Relaxed structures from a DFT study of AsH3 adsorbed on 4H-SiC(0001), with one H on each top Si atom

They can include metastable forms and reference structures, such as a clean host or a free molecule. Learned potentials proposed many of the starting structures, and made any amorphous part.

A slab (AsC48H27Si48), relaxed in r2SCAN+rVV10 with the first 36 atoms held:
124
Lattice="10.6518 0 0 -5.3259 9.2248 0 0 0 28" pbc="T T F"
H 0 0 5
H 5.326 0 5
H 2.663 1.537 5
H 7.989 1.537 5
H 0 3.075 5
H 5.326 3.075 5
H -2.663 4.612 5
H 2.663 4.612 5
H 0 6.15 5
H 5.326 6.15 5
H -2.663 7.687 5
H 2.663 7.687 5
C 0 0 6.098
C 5.326 0 6.098
C 2.663 1.537 6.098
C 7.989 1.537 6.098
C 0 3.075 6.098
C 5.326 3.075 6.098
C -2.663 4.612 6.098
C 2.663 4.612 6.098
C 0 6.15 6.098
C 5.326 6.15 6.098
C -2.663 7.687 6.098
C 2.663 7.687 6.098
Si 3.551 0 6.729
Si 8.877 0 6.729
Si 0.888 1.537 6.729
Si 6.213 1.537 6.729
Si -1.775 3.075 6.729
Si 3.551 3.075 6.729
Si 0.888 4.612 6.729
Si 6.213 4.612 6.729
Si -1.775 6.15 6.729
Si 3.551 6.15 6.729
Si -4.438 7.687 6.729
Si 0.888 7.687 6.729
C 3.551 0 8.617
C 8.877 0 8.617
C 0.888 1.537 8.617
C 6.214 1.537 8.617
C -1.775 3.075 8.617
C 3.551 3.075 8.617
C 0.888 4.612 8.617
C 6.214 4.612 8.617
C -1.775 6.15 8.617
C 3.551 6.15 8.617
C -4.438 7.687 8.617
C 0.888 7.687 8.617
Si 0 0 9.246
Si 5.326 0 9.246
Si 2.663 1.537 9.246
Si 7.989 1.537 9.246
Si 0 3.075 9.246
Si 5.326 3.075 9.246
Si -2.663 4.612 9.246
Si 2.663 4.612 9.246
Si 0 6.15 9.246
Si 5.326 6.15 9.245
Si -2.663 7.687 9.246
Si 2.663 7.687 9.246
C 0 0 11.129
C 5.326 0 11.13
C 2.663 1.537 11.13
C 7.989 1.537 11.13
C 0 3.075 11.13
C 5.326 3.074 11.129
C -2.663 4.612 11.129
C 2.663 4.612 11.129
C 0 6.15 11.13
C 5.326 6.15 11.129
C -2.663 7.687 11.129
C 2.663 7.687 11.129
Si 1.776 0 11.764
Si 7.101 0 11.764
Si -0.887 1.537 11.764
Si 4.439 1.537 11.764
Si 1.776 3.075 11.764
Si 7.102 3.075 11.764
Si -0.887 4.612 11.764
Si 4.438 4.612 11.762
Si -3.55 6.15 11.763
Si 1.775 6.15 11.764
Si -0.887 7.687 11.764
Si 4.438 7.688 11.762
C 1.776 0 13.656
C 7.102 0 13.657
C -0.887 1.537 13.657
C 4.439 1.537 13.657
C 1.776 3.075 13.657
C 7.102 3.075 13.656
C -0.888 4.612 13.657
C 4.438 4.612 13.654
C -3.55 6.15 13.655
C 1.776 6.15 13.656
C -0.887 7.687 13.656
C 4.438 7.688 13.654
Si 5.326 -0.001 14.273
Si 2.663 1.537 14.273
Si 7.989 1.537 14.273
Si 0 3.075 14.274
Si 5.326 3.075 14.272
Si -2.663 4.612 14.273
Si 2.664 4.612 14.273
Si 0 6.15 14.274
Si 5.326 6.15 14.266
Si -2.663 7.687 14.274
Si 2.664 7.687 14.273
Si -5.325 9.224 14.273
H 5.326 -0.001 15.764
H 2.663 1.537 15.764
H 7.988 1.538 15.764
H 0 3.075 15.764
H 5.326 3.078 15.763
H 2.667 4.613 15.764
H 7.986 4.613 15.764
H 5.321 6.149 15.755
H 0 6.15 15.764
H -2.664 7.687 15.764
H 2.667 7.686 15.763
H 5.326 9.22 15.764
H 5.722 4.841 18.187
H 4.9 6.844 18.366
As 6.266 6.21 18.547
H 6.012 5.975 20.025
